Relaxed structures from a DFT study of these cases:
- N on O's site with added H near the interface of amorphous Al2O3 on bixbyite In2O3(001)
- N on O's site near the interface of amorphous Al2O3 on bixbyite In2O3(001)

They can include metastable forms and reference structures, such as a clean host or a free molecule. Learned potentials proposed many of the starting structures, and made any amorphous part.

A periodic cell (Al44HIn48NO137, charge +1, net moment 1 μB), relaxed in r2SCAN:
231
Lattice="10.1571 0 0 0 10.1571 0 0 0 26.5713" pbc="T T T"
O 6.688 4.118 0.06
O 2.109 4.531 0.159
O 3.892 9.346 0.32
In 0.176 4.942 1.005
In 2.625 7.72 0.973
In 0.206 9.792 1.069
In 7.946 2.708 1.168
In 2.745 2.764 1.184
In 5.295 5.402 1.172
In 7.617 7.711 1.179
In 5.254 0.497 1.295
O 9.316 1.223 2.073
O 1.206 6.406 2.116
O 6.324 9.072 2.134
O 4.251 3.971 2.194
O 3.992 6.745 2.307
O 1.716 9.133 2.408
O 3.659 1.3 2.543
O 8.809 4.151 2.475
O 6.755 6.284 2.494
O 9.084 8.637 2.468
O 6.519 1.716 2.589
O 1.397 3.619 2.593
In 7.839 0.107 3.339
In 2.679 5.21 3.309
In 10.014 2.681 3.679
In 0.49 7.734 3.661
In 5.517 7.717 3.666
In 4.936 2.65 3.763
In 2.666 0.134 3.998
In 7.801 5.21 4.042
O 4.008 8.7 4.735
O 8.767 1.269 4.849
O 1.368 1.704 4.815
O 6.462 3.659 4.809
O 9.108 6.795 4.788
O 6.794 9.169 4.839
O 3.673 4.117 4.882
O 1.74 6.337 4.857
O 9.227 4.022 5.245
O 6.333 6.419 5.221
O 1.258 9.1 5.201
O 4.109 1.316 5.267
In 0.167 0.492 6.223
In 2.703 2.693 6.229
In 7.795 2.691 6.227
In 5.236 4.887 6.236
In 0.165 5.574 6.223
In 2.684 7.763 6.212
In 7.763 7.767 6.209
In 5.24 9.952 6.205
O 6.351 1.357 7.165
O 1.284 4.04 7.197
O 4.113 6.432 7.18
O 9.191 9.114 7.158
O 6.817 4.122 7.547
O 8.743 6.353 7.542
O 3.651 9.201 7.528
O 1.729 1.275 7.569
O 9.132 1.726 7.631
O 1.347 6.809 7.63
O 6.42 8.743 7.613
O 4.041 3.659 7.657
In 7.762 0.165 8.395
In 2.697 5.24 8.43
In 4.871 7.793 8.748
In 0.51 2.705 8.763
In 5.589 2.705 8.772
In 9.963 7.784 8.751
In 2.693 0.169 9.099
In 7.781 5.249 9.091
O 6.429 6.83 9.825
O 6.811 1.292 9.931
O 4.025 1.746 9.918
O 9.129 3.671 9.868
O 3.644 6.388 9.948
O 1.342 8.761 9.867
O 8.736 9.216 9.916
O 1.722 4.137 9.982
O 1.265 1.372 10.343
O 6.377 4.073 10.3
O 9.209 6.439 10.32
O 4.099 9.161 10.307
In 5.207 0.549 11.313
In 2.687 2.7 11.34
In 7.801 2.727 11.281
In 0.15 4.89 11.31
In 5.262 5.62 11.278
In 2.687 7.826 11.29
In 7.739 7.8 11.265
In 0.123 10.007 11.283
O 4.146 4.051 12.176
O 6.303 9.155 12.206
O 1.241 6.442 12.347
O 9.205 1.389 12.374
O 6.433 1.832 12.623
O 6.819 6.383 12.603
O 9.101 8.774 12.622
O 1.667 9.206 12.632
O 8.769 4.133 12.656
O 4.038 6.881 12.662
O 3.628 1.341 12.831
O 1.375 3.665 12.769
In 7.7 0.157 13.407
In 2.746 5.296 13.39
In 4.935 2.78 13.837
In 0.392 7.76 13.794
In 10.002 2.75 13.942
In 5.547 7.792 13.895
In 2.541 0.103 14.224
In 7.884 5.33 14.165
O 3.875 4.334 14.84
O 7.033 8.99 14.845
O 8.945 6.985 14.907
N 4.119 9.043 15.034
O 1.105 1.444 15.119
O 6.709 3.59 15.07
O 8.694 1.164 15.201
O 5.782 1.268 15.179
O 6.134 6.188 15.256
O 2.138 6.354 15.262
O 9.343 4.168 15.383
O 1.066 8.933 15.443
H 3.563 8.301 15.454
Al 7.245 2.019 15.779
Al 7.995 8.091 15.939
Al 10.13 0.201 16.11
Al 4.729 0.261 16.136
Al 5.985 4.754 16.221
Al 3.075 4.999 16.304
O 3.385 1.333 16.458
O 1.616 3.945 16.463
Al 1.633 7.338 16.692
Al 1.886 2.159 16.792
Al 0.041 4.791 16.776
O 9.102 9.091 16.938
O 4.617 4.149 17.171
O 0.117 6.52 17.271
O 7.439 4.892 17.37
O 7.025 7.651 17.35
O 0.581 1.13 17.559
O 7.304 2.107 17.551
O 2.976 6.258 17.619
O 5.635 9.999 17.553
O 1.392 8.571 18.006
Al 7.981 3.518 18.421
O 9.753 3.984 18.399
Al 7.435 6.321 18.379
Al 9.793 8.15 18.36
Al 5.851 8.44 18.488
O 2.37 2.85 18.564
Al 4.105 3.23 18.579
Al 6.517 0.881 18.717
O 4.156 8.224 18.95
O 5.928 6.518 19.245
Al 0.7 0.735 19.294
Al 3.752 6.419 19.3
Al 2.545 8.767 19.298
O 4.984 1.854 19.395
O 8.732 6.967 19.445
Al 1.046 3.607 19.5
O 6.806 9.434 19.594
O 9.706 9.534 19.645
O 6.884 3.958 19.717
O 4.164 4.588 19.714
O 2.398 0.293 19.778
O 7.682 1.478 20.036
O 2.157 7.268 20.136
O 0.24 2.19 20.242
Al 5.855 5.297 20.603
O 1.774 4.727 20.67
Al 8.197 9.881 20.667
Al 3.898 1.018 20.763
Al 6.457 2.583 20.902
O 4.345 6.355 21.201
Al 8.444 6.815 21.245
O 3.054 2.425 21.543
Al 3.578 4.221 21.489
Al 1.491 6.323 21.456
O 5.523 1.208 21.722
Al 9.263 2.301 21.656
O 5.393 3.934 21.787
O 7.165 5.754 21.756
O 7.857 8.414 21.805
O 3.693 9.491 21.765
O 9.935 6.155 21.968
O 9.101 0.564 22.062
O 7.742 3.024 22.076
Al 3.944 7.739 22.183
O 0.17 3.385 22.635
O 2.309 7.301 22.751
Al 1.868 2.793 22.928
O 1.442 0.917 22.975
Al 6.813 4.228 23.082
O 2.799 4.455 23.088
Al 2.895 10.128 23.197
Al 6.953 8.332 23.349
Al 10.106 0.046 23.413
Al 9.862 4.972 23.393
Al 5.689 1.164 23.456
O 5.206 7.828 23.483
O 0.045 8.533 23.95
O 6.879 10.032 24.008
O 4.083 0.868 24.133
O 6.158 2.705 24.13
O 8.3 4.704 24.134
O 5.898 5.339 24.256
O 0.84 5.803 24.503
O 7.852 7.326 24.46
Al 1.702 7.596 24.488
O 2.513 9.228 24.616
O 1.728 2.979 24.703
O 9.469 1.026 24.812
Al 2.457 4.765 24.947
Al 4.896 6.669 24.869
O 3.168 6.659 25.262
Al 7.885 0.39 25.398
Al 7.41 5.691 25.372
Al 9.377 7.755 25.394
Al 0.489 2.159 25.607
O 4.279 4.376 25.602
Al 3.224 0.362 25.746
Al 5.521 3.006 25.733
O 6.008 6.801 26.306
O 0.866 7.994 26.287
O 8.557 9.162 26.322
O 6.86 1.359 26.424
O 4.26 1.872 26.474
O 8.782 6.319 26.54
O 1.601 1.052 26.551
O 9.655 3.21 26.556

A periodic cell (Al44HIn48NO137, charge +1, net moment 1 μB), relaxed in r2SCAN:
231
Lattice="10.1571 0 0 0 10.1571 0 0 0 26.5713" pbc="T T T"
O 6.505 4.058 0.113
O 1.971 4.534 0.281
O 3.886 9.488 0.345
In 2.684 7.786 0.955
In 7.882 2.712 1.113
In 0.088 4.977 1.084
In 7.606 7.768 1.144
In 0.217 9.847 1.065
In 5.297 0.586 1.245
In 2.711 2.798 1.24
In 5.349 5.446 1.256
O 9.316 1.255 2.086
O 1.204 6.452 2.139
O 6.311 9.108 2.131
O 4.209 4.043 2.229
O 4.009 6.802 2.335
O 1.722 9.18 2.408
O 3.667 1.346 2.544
O 8.743 4.146 2.479
O 6.796 6.349 2.523
O 9.077 8.672 2.467
O 6.509 1.754 2.62
O 1.373 3.643 2.683
In 7.826 0.131 3.316
In 2.66 5.253 3.309
In 0.479 7.768 3.646
In 9.978 2.679 3.675
In 5.52 7.767 3.663
In 4.918 2.682 3.76
In 2.665 0.158 3.985
In 7.789 5.228 4.054
O 1.347 1.703 4.826
O 6.441 3.683 4.824
O 9.105 6.811 4.797
O 4.002 8.725 4.755
O 8.742 1.271 4.862
O 3.654 4.141 4.905
O 1.728 6.354 4.877
O 6.791 9.195 4.85
O 6.313 6.44 5.235
O 1.251 9.109 5.205
O 4.097 1.335 5.276
O 9.205 4.03 5.256
In 0.15 0.491 6.208
In 2.682 2.702 6.215
In 7.774 2.692 6.215
In 5.216 4.898 6.232
In 0.157 5.582 6.207
In 2.67 7.771 6.203
In 7.75 7.776 6.198
In 5.224 9.96 6.196
O 6.333 1.355 7.172
O 1.261 4.043 7.203
O 4.093 6.433 7.199
O 9.182 9.113 7.165
O 8.727 6.353 7.546
O 3.638 9.195 7.54
O 1.712 1.273 7.573
O 9.107 1.721 7.634
O 6.792 4.114 7.551
O 1.337 6.811 7.642
O 6.403 8.742 7.621
O 4.016 3.658 7.673
In 7.747 0.158 8.379
In 2.674 5.235 8.423
In 0.491 2.696 8.74
In 4.852 7.785 8.739
In 9.944 7.772 8.739
In 5.565 2.688 8.753
In 2.663 0.14 9.085
In 7.768 5.23 9.071
O 6.404 6.805 9.819
O 6.784 1.262 9.937
O 4.01 1.704 9.906
O 9.111 3.651 9.86
O 1.317 8.732 9.892
O 8.707 9.2 9.914
O 1.71 4.122 9.989
O 3.619 6.366 9.972
O 1.235 1.345 10.333
O 6.365 4.046 10.292
O 9.19 6.427 10.329
O 4.068 9.129 10.324
In 5.243 5.582 11.246
In 7.708 7.78 11.238
In 5.189 0.515 11.302
In 2.671 2.642 11.3
In 7.773 2.693 11.259
In 0.122 4.865 11.287
In 2.668 7.8 11.305
In 0.092 9.988 11.264
O 4.154 3.982 12.145
O 6.261 9.107 12.222
O 9.165 1.353 12.366
O 1.211 6.391 12.413
O 6.415 1.793 12.634
O 8.744 4.096 12.628
O 6.797 6.342 12.588
O 9.052 8.769 12.607
O 1.345 3.591 12.729
O 4.003 6.815 12.693
O 1.635 9.182 12.653
O 3.616 1.306 12.829
In 2.735 5.156 13.282
In 7.654 0.12 13.413
In 0.334 7.792 13.772
In 4.927 2.724 13.855
In 9.966 2.694 13.899
In 5.571 7.688 13.885
In 7.878 5.287 14.134
In 2.544 0.088 14.24
O 3.798 4.274 14.806
O 8.907 6.979 14.863
H 3.063 7.176 14.931
O 6.988 8.944 14.869
N 4.133 8.986 14.983
O 1.066 1.409 15.091
O 6.705 3.529 15.093
O 8.675 1.102 15.204
O 5.769 1.197 15.204
O 2.38 6.537 15.229
O 9.328 4.127 15.32
O 6.133 6.108 15.255
O 1.088 8.888 15.477
Al 7.233 1.954 15.791
Al 7.994 8.065 15.96
Al 10.132 0.179 16.11
Al 4.734 0.172 16.173
O 3.347 1.231 16.343
Al 6.086 4.716 16.278
O 1.613 3.93 16.353
Al 3.146 4.874 16.355
Al 1.893 2.124 16.733
Al 0.017 4.726 16.721
Al 1.628 7.327 16.773
O 9.122 9.067 16.948
O 4.661 4.086 17.135
O 0.132 6.446 17.118
O 7.505 4.863 17.405
O 7.06 7.595 17.366
O 0.619 1.098 17.545
O 7.284 2.048 17.555
O 2.842 6.119 17.638
O 5.574 9.892 17.62
O 1.418 8.506 18.1
O 9.766 3.908 18.316
O 2.426 2.841 18.45
Al 8 3.437 18.442
Al 7.602 6.316 18.414
Al 9.809 8.238 18.437
Al 4.166 3.192 18.584
Al 5.852 8.289 18.601
Al 6.505 0.811 18.742
O 4.125 7.998 18.973
Al 0.76 0.751 19.297
O 4.996 1.807 19.384
Al 1.088 3.625 19.381
Al 3.333 6.217 19.428
O 6.213 6.596 19.402
O 8.916 6.979 19.45
Al 2.603 8.739 19.408
O 6.824 9.404 19.622
O 9.724 9.601 19.649
O 6.921 3.92 19.721
O 4.277 4.567 19.668
O 2.457 0.301 19.769
O 7.707 1.468 20.03
O 0.309 2.228 20.2
O 1.869 4.929 20.249
O 2.116 7.349 20.344
Al 5.952 5.332 20.61
Al 8.217 9.871 20.703
Al 3.948 1.029 20.795
Al 6.509 2.587 20.936
O 4.305 6.277 21.222
Al 8.579 6.807 21.278
Al 3.72 4.256 21.447
O 3.118 2.499 21.519
Al 9.299 2.3 21.616
O 5.559 1.237 21.742
O 7.322 5.696 21.735
Al 1.669 6.183 21.676
O 5.469 3.959 21.799
O 7.909 8.393 21.816
O 3.741 9.511 21.767
O 9.168 0.57 22.044
O 10.058 6.135 22.022
O 7.783 2.979 22.108
Al 4.002 7.733 22.209
O 0.176 3.419 22.539
O 2.514 4.697 22.693
Al 1.855 2.878 22.839
O 1.501 0.991 22.938
O 2.417 7.37 22.886
Al 6.95 4.254 23.103
Al 2.94 0.008 23.207
Al 0.018 0.093 23.417
Al 9.96 4.979 23.431
Al 6.955 8.309 23.364
Al 5.746 1.2 23.493
O 5.229 7.766 23.499
O 0.117 8.586 23.957
O 6.919 10.04 23.989
O 4.12 0.936 24.119
O 6.176 2.752 24.164
O 8.435 4.683 24.185
O 6.13 5.418 24.167
O 7.96 7.382 24.446
O 1.696 3.163 24.617
O 0.872 5.887 24.574
Al 1.765 7.727 24.561
O 2.496 9.378 24.666
O 9.512 1.077 24.792
Al 4.842 6.383 24.901
Al 2.346 4.892 25.174
O 4.127 4.609 25.319
Al 7.49 5.802 25.284
Al 7.943 0.375 25.384
Al 9.455 7.787 25.403
O 3.147 6.832 25.462
Al 0.491 2.273 25.585
Al 5.285 3.289 25.582
Al 3.242 0.495 25.756
O 6.031 6.755 26.295
O 0.887 8.088 26.326
O 8.621 9.166 26.312
O 4.236 2.027 26.433
O 1.609 1.188 26.538
O 6.951 1.2 26.513
O 9.604 3.248 26.557
O 8.802 6.355 26.552

A periodic cell (Al44HIn48NO137, charge +1, net moment 1 μB), relaxed in r2SCAN:
231
Lattice="10.1571 0 0 0 10.1571 0 0 0 26.5713" pbc="T T T"
O 6.521 4.069 0.118
O 1.984 4.549 0.283
O 3.896 9.495 0.352
In 2.691 7.795 0.958
In 7.894 2.722 1.116
In 0.1 4.988 1.08
In 7.614 7.78 1.146
In 0.225 9.857 1.07
In 2.719 2.813 1.24
In 5.305 0.598 1.251
In 5.354 5.458 1.253
O 9.324 1.268 2.091
O 1.209 6.465 2.141
O 6.321 9.122 2.135
O 4.216 4.057 2.23
O 4.017 6.815 2.337
O 1.73 9.192 2.413
O 3.673 1.361 2.546
O 8.753 4.162 2.479
O 6.8 6.364 2.523
O 9.084 8.686 2.47
O 6.517 1.769 2.623
O 1.381 3.658 2.683
In 7.834 0.147 3.32
In 2.664 5.27 3.31
In 0.485 7.785 3.647
In 9.983 2.7 3.677
In 5.524 7.785 3.664
In 4.925 2.7 3.76
In 2.668 0.18 3.986
In 7.796 5.249 4.053
O 1.351 1.725 4.828
O 6.446 3.706 4.824
O 9.108 6.835 4.801
O 4.007 8.749 4.755
O 8.746 1.294 4.865
O 3.659 4.163 4.903
O 1.733 6.376 4.879
O 6.795 9.217 4.854
O 6.321 6.463 5.235
O 1.252 9.133 5.205
O 4.1 1.36 5.278
O 9.209 4.054 5.258
In 0.152 0.515 6.21
In 2.685 2.729 6.214
In 7.777 2.718 6.216
In 5.219 4.925 6.228
In 0.157 5.611 6.211
In 2.671 7.801 6.203
In 7.753 7.801 6.202
In 5.227 9.986 6.198
O 6.336 1.383 7.173
O 1.264 4.072 7.198
O 4.096 6.464 7.188
O 9.184 9.14 7.173
O 3.636 9.227 7.541
O 1.711 1.303 7.574
O 9.108 1.748 7.635
O 6.795 4.145 7.552
O 8.729 6.382 7.555
O 1.335 6.845 7.644
O 6.406 8.77 7.625
O 4.018 3.691 7.668
In 7.75 0.186 8.381
In 2.677 5.271 8.413
In 0.49 2.727 8.736
In 5.568 2.724 8.749
In 4.85 7.815 8.735
In 9.945 7.803 8.75
In 2.661 0.178 9.089
In 7.763 5.265 9.078
O 6.4 6.839 9.829
O 6.791 1.299 9.935
O 4.012 1.746 9.895
O 9.112 3.685 9.861
O 1.316 8.771 9.905
O 8.708 9.235 9.925
O 1.702 4.162 9.973
O 3.618 6.408 9.953
O 1.235 1.39 10.34
O 6.359 4.081 10.299
O 9.183 6.46 10.34
O 4.064 9.164 10.32
In 7.7 7.81 11.247
In 5.193 0.543 11.276
In 2.674 2.722 11.284
In 7.776 2.732 11.254
In 0.132 4.896 11.287
In 5.223 5.624 11.251
In 2.671 7.831 11.307
In 0.095 10.03 11.273
O 4.128 4.056 12.148
O 6.263 9.145 12.213
O 9.163 1.387 12.389
O 1.235 6.422 12.361
O 6.422 1.82 12.627
O 8.739 4.137 12.626
O 6.781 6.377 12.613
O 9.051 8.802 12.619
O 3.998 6.851 12.684
O 1.615 9.228 12.683
O 3.614 1.358 12.763
O 1.353 3.635 12.751
In 7.644 0.156 13.402
In 2.735 5.237 13.415
In 0.328 7.75 13.711
In 4.931 2.765 13.788
In 9.967 2.754 13.889
In 5.536 7.727 13.896
In 7.855 5.308 14.144
In 2.563 0.224 14.19
O 3.8 4.125 14.824
O 8.933 6.98 14.835
O 7.007 8.991 14.867
N 4.163 9.101 14.878
H 2.406 8.116 14.975
O 0.947 1.276 15.1
O 6.67 3.619 15.084
O 5.684 1.271 15.22
O 8.55 1.261 15.221
O 9.324 4.155 15.324
O 2.252 6.101 15.342
O 6.137 6.199 15.317
O 1.577 8.453 15.374
Al 7.107 2.06 15.808
Al 8.038 8.085 15.902
Al 4.711 0.179 16.175
Al 9.861 0.51 16.2
Al 3.075 4.794 16.322
Al 6.037 4.774 16.298
O 3.261 1.144 16.37
O 1.561 3.784 16.425
Al 0.021 4.709 16.737
O 9.316 9.079 16.725
Al 1.704 7.098 16.78
Al 1.897 2.082 16.867
O 4.653 4.064 17.152
O 0.072 6.444 17.188
O 7.489 4.87 17.408
O 7.237 7.685 17.409
O 0.524 1.182 17.624
O 7.257 2.062 17.566
O 5.59 9.882 17.596
O 2.827 5.976 17.732
O 1.466 8.421 18.027
Al 9.868 8.15 18.333
O 9.753 3.915 18.354
Al 7.666 6.323 18.408
O 2.445 2.803 18.529
Al 7.986 3.449 18.452
Al 4.178 3.203 18.614
Al 5.878 8.279 18.59
Al 6.478 0.81 18.755
O 4.143 7.976 18.932
O 6.231 6.574 19.345
Al 2.605 8.704 19.347
Al 0.728 0.727 19.355
O 4.977 1.781 19.382
Al 1.088 3.621 19.417
Al 3.371 6.203 19.457
O 8.955 6.961 19.471
O 6.785 9.405 19.643
O 9.693 9.556 19.557
O 6.911 3.904 19.735
O 4.297 4.556 19.71
O 2.429 0.258 19.762
O 7.703 1.452 20.024
O 0.313 2.221 20.239
O 1.881 4.899 20.312
O 2.147 7.339 20.343
Al 5.968 5.334 20.604
Al 8.22 9.85 20.677
Al 3.949 1.015 20.801
Al 6.53 2.58 20.954
O 4.347 6.301 21.217
Al 8.606 6.805 21.278
O 3.13 2.485 21.54
Al 3.74 4.236 21.477
O 5.566 1.242 21.748
Al 9.324 2.295 21.654
O 7.342 5.695 21.721
Al 1.685 6.183 21.686
O 5.491 3.962 21.821
O 7.922 8.389 21.811
O 3.752 9.524 21.776
O 9.2 0.545 22.015
O 10.077 6.137 22.039
O 7.803 2.97 22.124
Al 4.016 7.746 22.207
O 0.196 3.421 22.571
O 2.557 4.693 22.739
O 1.509 0.991 22.948
Al 1.875 2.876 22.863
O 2.434 7.371 22.888
Al 6.958 4.259 23.107
Al 2.952 0.015 23.217
Al 0.029 0.084 23.415
Al 9.97 4.986 23.447
Al 6.968 8.316 23.361
Al 5.754 1.206 23.499
O 5.241 7.78 23.502
O 0.132 8.581 23.959
O 6.933 10.047 23.986
O 4.129 0.942 24.13
O 6.187 2.756 24.172
O 8.442 4.691 24.19
O 6.14 5.432 24.164
O 7.972 7.391 24.447
O 1.723 3.153 24.638
O 0.887 5.887 24.583
Al 1.779 7.728 24.566
O 2.508 9.38 24.672
O 9.52 1.08 24.781
Al 4.855 6.395 24.903
Al 2.368 4.893 25.171
O 4.15 4.619 25.343
Al 7.498 5.813 25.287
Al 7.952 0.383 25.385
Al 9.466 7.794 25.408
O 3.161 6.839 25.462
Al 0.5 2.27 25.588
Al 5.301 3.293 25.594
Al 3.25 0.5 25.764
O 6.045 6.767 26.296
O 0.898 8.094 26.33
O 8.632 9.176 26.313
O 4.245 2.034 26.44
O 1.614 1.187 26.545
O 6.961 1.209 26.515
O 9.617 3.252 26.557
O 8.811 6.365 26.554

A periodic cell (Al44HIn48NO137, charge +2), relaxed in r2SCAN:
231
Lattice="10.1571 0 0 0 10.1571 0 0 0 26.5713" pbc="T T T"
O 6.658 4.113 0.049
O 2.086 4.535 0.17
O 3.903 9.389 0.315
In 0.151 4.953 1.034
In 2.65 7.739 0.951
In 7.928 2.702 1.144
In 0.212 9.796 1.072
In 2.748 2.76 1.196
In 5.306 5.411 1.192
In 7.618 7.721 1.174
In 5.289 0.523 1.263
O 9.323 1.23 2.07
O 1.211 6.414 2.113
O 6.324 9.078 2.134
O 4.24 3.986 2.201
O 3.996 6.759 2.306
O 1.725 9.133 2.403
O 3.674 1.303 2.533
O 8.792 4.146 2.467
O 6.765 6.295 2.5
O 9.086 8.643 2.47
O 6.523 1.73 2.599
O 1.39 3.626 2.592
In 7.836 0.112 3.329
In 2.679 5.219 3.304
In 10.006 2.675 3.666
In 0.49 7.738 3.653
In 5.518 7.729 3.66
In 4.934 2.651 3.759
In 2.671 0.135 3.983
In 7.796 5.211 4.041
O 4.007 8.701 4.74
O 8.762 1.266 4.848
O 1.365 1.703 4.804
O 6.455 3.665 4.812
O 9.108 6.795 4.789
O 6.794 9.175 4.842
O 3.666 4.12 4.884
O 1.737 6.336 4.856
O 9.222 4.019 5.239
O 6.325 6.423 5.223
O 1.258 9.1 5.197
O 4.104 1.316 5.266
In 0.16 0.487 6.206
In 2.696 2.691 6.216
In 7.788 2.687 6.213
In 5.228 4.888 6.228
In 0.161 5.572 6.21
In 2.678 7.761 6.202
In 7.758 7.767 6.199
In 5.234 9.949 6.195
O 6.343 1.351 7.162
O 1.276 4.038 7.196
O 4.104 6.427 7.19
O 9.188 9.111 7.16
O 6.807 4.114 7.545
O 8.738 6.35 7.544
O 3.643 9.192 7.53
O 1.718 1.271 7.561
O 9.119 1.721 7.627
O 1.342 6.807 7.631
O 6.412 8.737 7.615
O 4.029 3.655 7.659
In 7.753 0.16 8.378
In 2.687 5.235 8.421
In 0.497 2.701 8.74
In 4.859 7.788 8.738
In 9.953 7.776 8.739
In 5.58 2.693 8.752
In 2.674 0.149 9.08
In 7.774 5.238 9.073
O 6.413 6.817 9.824
O 6.797 1.275 9.932
O 4.016 1.721 9.901
O 9.121 3.663 9.864
O 1.322 8.745 9.884
O 8.716 9.209 9.916
O 1.715 4.133 9.985
O 3.627 6.375 9.967
O 1.245 1.358 10.326
O 6.372 4.059 10.293
O 9.195 6.439 10.332
O 4.077 9.142 10.316
In 5.255 5.601 11.25
In 7.715 7.796 11.245
In 5.194 0.532 11.295
In 2.676 2.662 11.3
In 7.787 2.712 11.262
In 0.133 4.882 11.292
In 2.67 7.816 11.294
In 0.097 10.008 11.263
O 4.156 4.012 12.151
O 6.266 9.13 12.221
O 9.182 1.379 12.373
O 1.22 6.414 12.41
O 6.422 1.815 12.624
O 8.758 4.121 12.647
O 6.796 6.373 12.608
O 9.054 8.79 12.62
O 1.64 9.203 12.646
O 1.36 3.619 12.74
O 4.01 6.843 12.683
O 3.621 1.337 12.821
In 2.743 5.189 13.299
In 7.659 0.15 13.403
In 4.937 2.761 13.836
In 0.35 7.814 13.772
In 9.98 2.73 13.92
In 5.537 7.729 13.891
In 2.56 0.105 14.225
In 7.898 5.32 14.15
O 3.846 4.333 14.821
O 8.928 7.009 14.891
O 6.964 8.973 14.864
H 3.063 7.244 14.978
N 4.089 8.983 15.044
O 1.09 1.445 15.113
O 6.728 3.562 15.081
O 8.68 1.128 15.2
O 5.763 1.254 15.192
O 2.374 6.573 15.222
O 6.157 6.154 15.273
O 9.371 4.179 15.361
O 1.094 8.921 15.478
Al 7.24 1.987 15.79
Al 7.978 8.091 15.949
Al 4.717 0.217 16.143
Al 10.137 0.215 16.115
Al 6.075 4.731 16.259
O 3.36 1.293 16.418
O 1.653 3.999 16.409
Al 3.184 4.942 16.363
Al 1.889 2.173 16.772
Al 0.05 4.783 16.778
Al 1.685 7.404 16.767
O 9.114 9.088 16.928
O 4.67 4.116 17.167
O 0.191 6.514 17.199
O 7.503 4.886 17.392
O 7.044 7.64 17.367
O 0.591 1.146 17.559
O 7.312 2.101 17.554
O 2.999 6.247 17.615
O 5.637 9.985 17.559
O 1.397 8.595 18.068
O 9.788 3.977 18.39
Al 7.469 6.319 18.406
Al 9.79 8.193 18.388
O 2.393 2.884 18.518
Al 8.016 3.487 18.451
Al 5.858 8.424 18.51
Al 4.136 3.228 18.606
Al 6.519 0.873 18.724
O 4.158 8.216 18.962
Al 0.712 0.746 19.301
Al 3.742 6.422 19.334
O 5.963 6.53 19.262
O 4.992 1.844 19.398
O 8.781 6.977 19.441
Al 2.566 8.784 19.366
Al 1.078 3.615 19.506
O 6.816 9.435 19.601
O 9.701 9.562 19.649
O 6.899 3.958 19.716
O 4.19 4.599 19.71
O 2.411 0.32 19.792
O 7.691 1.488 20.024
O 0.259 2.204 20.239
O 2.167 7.263 20.15
Al 5.882 5.305 20.614
O 1.807 4.738 20.662
Al 8.195 9.893 20.69
Al 3.925 1.027 20.787
Al 6.481 2.587 20.917
O 4.359 6.355 21.212
Al 8.478 6.832 21.26
O 3.079 2.445 21.54
Al 3.607 4.236 21.502
Al 1.522 6.319 21.488
O 5.549 1.216 21.736
Al 9.3 2.307 21.675
O 7.21 5.746 21.741
O 5.42 3.94 21.786
O 7.858 8.418 21.815
O 3.709 9.487 21.763
O 9.963 6.161 21.975
O 9.118 0.571 22.065
O 7.77 3.016 22.083
Al 3.975 7.736 22.221
O 0.199 3.403 22.628
O 2.333 7.315 22.769
Al 1.89 2.805 22.932
O 1.456 0.934 22.951
Al 6.858 4.224 23.087
O 2.806 4.481 23.086
Al 2.905 10.14 23.195
Al 10.129 0.052 23.42
Al 9.887 4.981 23.402
Al 6.951 8.319 23.373
Al 5.711 1.172 23.481
O 5.211 7.798 23.521
O 0.062 8.535 23.944
O 6.894 10.03 24.012
O 4.091 0.888 24.12
O 6.15 2.728 24.144
O 8.337 4.691 24.144
O 5.975 5.364 24.209
O 0.854 5.817 24.51
O 7.889 7.319 24.454
Al 1.712 7.635 24.505
O 2.498 9.275 24.622
O 1.737 2.995 24.702
O 9.491 1.027 24.816
Al 4.872 6.569 24.904
Al 2.444 4.787 24.961
O 3.146 6.732 25.307
Al 7.913 0.362 25.406
Al 7.435 5.702 25.367
Al 9.402 7.746 25.399
Al 0.499 2.172 25.613
O 4.234 4.522 25.599
Al 3.234 0.399 25.744
Al 5.409 3.153 25.676
O 6.027 6.783 26.303
O 0.875 8.012 26.291
O 8.585 9.138 26.32
O 4.268 1.929 26.448
O 6.917 1.275 26.477
O 8.795 6.315 26.548
O 1.613 1.08 26.562
O 9.66 3.23 26.553
